Relaxed structures: Pnma Sb2Se3(101) on Fd-3m Ge(100)

1 cell of Sb2Se3(101) on 4 of Ge(100), with [010] along [011]; the film is strained by +0.2% and −4.2% in the plane and +1.3% along its normal. The learned potential PET-MAD placed the film on the substrate, for up to three pairs of terminations. DFT then relaxed up to 6 Å on each side of the interface, with the rest of the substrate held and the rest of the film rigid, and the same atoms of each slab alone.

The interface (64 Ge, 8 H, 24 Sb and 36 Se atoms), relaxed in r2SCAN+rVV10:
132
Lattice="4.0008 0 0 0 16.0032 0 0 0 64" pbc="T T F"
H 1.194 2.016 7.497
H 2.812 2.007 7.502
H 1.194 6.016 7.497
H 2.812 6.008 7.502
H 1.194 10.017 7.497
H 2.812 10.009 7.502
H 1.194 14.018 7.497
H 2.812 14.01 7.502
Ge 0.005 2.009 8.442
Ge 0.005 6.01 8.442
Ge 0.005 10.011 8.442
Ge 0.005 14.011 8.442
Ge 0.003 0.008 9.819
Ge 0.003 4.009 9.819
Ge 0.003 8.01 9.819
Ge 0.003 12.011 9.819
Ge 2.004 0.005 11.228
Ge 2.004 4.005 11.228
Ge 2.004 8.006 11.228
Ge 2.004 12.007 11.228
Ge 2.001 2.005 12.649
Ge 2.001 6.005 12.649
Ge 2.001 10.006 12.649
Ge 2.001 14.007 12.649
Ge 0 2 14.066
Ge 0 6.001 14.066
Ge 0 10.002 14.066
Ge 0 14.003 14.066
Ge 0 0 15.48
Ge 0 4.001 15.48
Ge 0 8.002 15.48
Ge 0 12.002 15.48
Ge 2 0 16.895
Ge 2 4.001 16.895
Ge 2 8.002 16.895
Ge 2 12.002 16.895
Ge 2 2 18.309
Ge 2 6.001 18.309
Ge 2 10.002 18.309
Ge 2 14.003 18.309
Ge 0 2 19.724
Ge 0 6.001 19.724
Ge 0 10.002 19.724
Ge 0 14.003 19.724
Ge 0 0 21.138
Ge 0 4.001 21.138
Ge 0 8.002 21.138
Ge 0 12.002 21.138
Ge 2 0 22.553
Ge 2 4.001 22.553
Ge 2 8.002 22.553
Ge 2 12.002 22.553
Ge 2 2 23.967
Ge 2 6.001 23.967
Ge 2 10.002 23.967
Ge 2 14.003 23.967
Ge 4 1.977 25.392
Ge 4 6.019 25.388
Ge 0 9.968 25.354
Ge 4 14.019 25.415
Ge 0.001 11.954 26.74
Ge 3.994 4.002 26.762
Ge 3.998 8.015 26.831
Ge 3.992 0.011 26.894
Ge 2.002 11.86 28.145
Ge 1.992 3.968 28.16
Ge 1.997 8.114 28.264
Ge 1.99 0.114 28.374
Ge 1.995 13.901 29.44
Ge 1.994 6.007 29.475
Ge 1.984 2.16 29.781
Ge 1.993 10.021 29.822
Se 3.994 5.896 30.942
Sb 3.982 2.475 31.52
Sb 3.99 10.646 31.52
Se 1.965 13.057 31.523
Se 3.962 15.891 31.695
Se 3.943 8.618 33.254
Sb 1.955 15.379 33.655
Sb 1.942 6.477 34.058
Se 1.955 1.822 34.408
Se 1.946 11.665 34.659
Se 3.947 4.796 34.906
Sb 3.945 10.075 35.491
Se 3.956 14.76 35.698
Se 1.948 7.715 36.293
Sb 3.951 1.255 36.499
Sb 3.955 5.593 37.502
Se 1.954 3.824 37.69
Sb 1.952 13.979 37.991
Se 1.953 0.619 38.347
Se 1.953 10.934 38.603
Se 3.953 13.985 39.797
Se 3.955 8.287 40.053
Sb 3.954 10.928 40.412
Se 3.948 5.094 40.691
Sb 1.952 3.331 40.883
Se 3.95 1.138 41.922
Sb 1.954 7.654 41.906
Sb 1.952 15.037 42.524
Se 1.951 10.086 42.787
Se 3.955 13.274 43.329
Se 1.953 3.884 43.522
Se 3.954 7.068 44.073
Sb 3.954 2.125 44.338
Se 1.954 0.021 44.937
Sb 3.951 9.499 44.96
Sb 3.955 13.837 45.963
Se 1.954 12.068 46.151
Sb 1.952 6.219 46.452
Se 1.953 8.863 46.808
Se 1.953 3.174 47.065
Se 3.953 6.225 48.259
Se 3.955 0.528 48.514
Sb 3.954 3.169 48.873
Se 3.948 13.338 49.153
Sb 1.952 11.575 49.345
Se 3.95 9.382 50.384
Sb 1.954 15.897 50.368
Sb 1.944 7.28 51.033
Se 1.956 2.353 51.213
Se 3.953 5.477 51.874
Se 1.95 12.178 51.963
Se 3.96 15.355 52.439
Sb 3.946 10.425 52.758
Sb 3.956 1.724 53.434
Se 1.951 8.334 53.386
Sb 3.947 6.026 54.45
Sb 1.961 14.36 54.882
Se 1.949 4.368 55.003
Se 1.958 0.977 55.26
Se 3.96 13.884 56.544

The strained slab of Pnma Sb2Se3(101) alone (24 Sb and 36 Se atoms), relaxed in r2SCAN+rVV10:
60
Lattice="4.0008 0 0 0 16.0032 0 0 0 40.32" pbc="T T F"
Se 1.933 3.284 7.048
Se 3.933 0.223 8.331
Se 3.931 12.81 8.53
Sb 3.933 2.83 8.719
Sb 1.93 11.15 9.072
Sb 1.932 15.442 10.139
Se 3.932 8.847 10.158
Sb 1.931 6.753 10.802
Se 1.931 1.799 11.16
Se 3.933 4.992 11.621
Se 1.929 11.72 11.634
Se 3.932 14.791 12.338
Sb 3.928 9.922 12.506
Se 1.93 7.847 13.148
Sb 3.929 1.222 13.232
Sb 3.933 5.56 14.234
Se 1.932 3.79 14.423
Sb 1.93 13.945 14.723
Se 1.93 0.586 15.079
Se 1.931 10.9 15.336
Se 3.931 13.951 16.53
Se 3.933 8.254 16.785
Sb 3.932 10.895 17.145
Se 3.926 5.06 17.424
Sb 1.93 3.298 17.616
Sb 1.931 7.62 18.639
Se 3.928 1.104 18.655
Sb 1.93 15.003 19.257
Se 1.929 10.053 19.52
Se 3.933 13.24 20.061
Se 1.931 3.85 20.255
Se 3.932 7.034 20.806
Sb 3.932 2.091 21.071
Sb 3.929 9.465 21.693
Se 1.931 15.991 21.669
Sb 3.933 13.803 22.696
Se 1.932 12.034 22.884
Sb 1.93 6.186 23.185
Se 1.93 8.829 23.541
Se 1.931 3.14 23.798
Se 3.931 6.192 24.991
Se 3.933 0.494 25.247
Sb 3.932 3.135 25.606
Se 3.926 13.304 25.885
Sb 1.93 11.541 26.077
Se 3.928 9.348 27.116
Sb 1.931 15.864 27.1
Sb 1.922 7.246 27.765
Se 1.934 2.319 27.946
Se 3.931 5.443 28.607
Se 1.928 12.144 28.695
Se 3.938 15.321 29.172
Sb 3.924 10.392 29.49
Se 1.929 8.3 30.119
Sb 3.934 1.69 30.167
Sb 3.925 5.992 31.182
Sb 1.938 14.326 31.615
Se 1.927 4.334 31.735
Se 1.936 0.944 31.992
Se 3.938 13.851 33.277
